Relaxed structures: R-3m NaErS2(0001) on R-3m TlErS2(0001)

2 cells of NaErS2(0001) on 2 of TlErS2(0001), with [11-20] along [11-20]; the film is strained by +0.8% and +0.8% in the plane and −0.6% along its normal. The learned potential PET-MAD placed the film on the substrate, for up to three pairs of terminations. DFT then relaxed up to 6 Å on each side of the interface, with the rest of the substrate held and the rest of the film rigid, and the same atoms of each slab alone.

The interface (12 Er, 6 Na, 24 S and 6 Tl atoms), relaxed in r2SCAN+rVV10:
48
Lattice="-1.9727 3.4168 0 -5.9181 -3.4168 0 0 0 56" pbc="T T F"
Tl -4.038 -0.051 7.266
S -2.01 -1.156 9.128
S -5.894 -1.118 9.194
Er -1.96 1.149 10.634
Er -3.962 -2.284 10.711
S -3.915 0.024 12.201
S -0.033 -0.014 12.18
Tl -5.918 -1.139 14.432
Tl -1.973 -1.139 14.432
S -3.945 -2.278 16.688
S -1.973 1.139 16.688
Er -3.945 0 18.167
Er 0 0 18.167
S -5.918 -1.139 19.645
S -1.973 -1.139 19.645
Tl -3.945 -2.278 21.902
Tl -1.973 1.139 21.902
S -0.022 -0.011 24.136
S -3.923 0.014 24.175
Er -5.92 -1.139 25.592
Er -1.968 -1.135 25.669
S -3.987 -2.3 27.074
S -1.928 1.166 27.154
Tl -3.965 -0.009 29.18
Na -1.989 3.406 29.178
S -6 -1.181 31.206
S -1.974 -1.135 31.283
Er -3.99 -2.299 32.691
Er -2.01 1.122 32.761
S -4.004 -0.029 34.193
S -0.021 -0.007 34.228
Na -5.958 -1.156 35.992
Na -2.013 -1.156 35.992
S -3.986 -2.297 37.762
S -2.013 1.12 37.762
Er -3.985 -0.017 39.246
Er -0.039 -0.017 39.246
S -5.958 -1.156 40.73
S -2.012 -1.156 40.73
Na -3.986 -2.295 42.5
Na -2.013 1.121 42.5
S -3.965 -0.006 44.276
S -0.063 -0.03 44.279
Er -2.033 -1.17 45.825
Er -5.939 -1.146 45.761
S -3.995 -2.298 47.286
S -1.998 1.131 47.343
Na -0.013 -0.002 48.696

The strained slab of R-3m NaErS2(0001) alone (6 Er, 6 Na and 12 S atoms), relaxed in r2SCAN+rVV10:
24
Lattice="-1.9727 3.4168 0 -5.9181 -3.4168 0 0 0 32" pbc="T T F"
Na -0.067 -0.03 6.61
S -5.965 -1.157 7.961
S -2.007 -1.15 8.015
Er -3.962 -2.279 9.45
Er -2.034 1.112 9.5
S -4.004 -0.025 10.959
S -0.02 -0.003 10.959
Na -5.958 -1.153 12.745
Na -2.013 -1.153 12.745
S -3.985 -2.293 14.516
S -2.013 1.123 14.516
Er -3.984 -0.014 16
Er -0.039 -0.014 16
S -5.958 -1.153 17.483
S -2.012 -1.153 17.483
Na -3.985 -2.292 19.254
Na -2.013 1.125 19.254
S -3.965 -0.002 21.03
S -0.062 -0.027 21.033
Er -5.939 -1.143 22.515
Er -2.033 -1.166 22.579
S -3.995 -2.295 24.04
S -1.998 1.134 24.096
Na -0.013 0.001 25.449
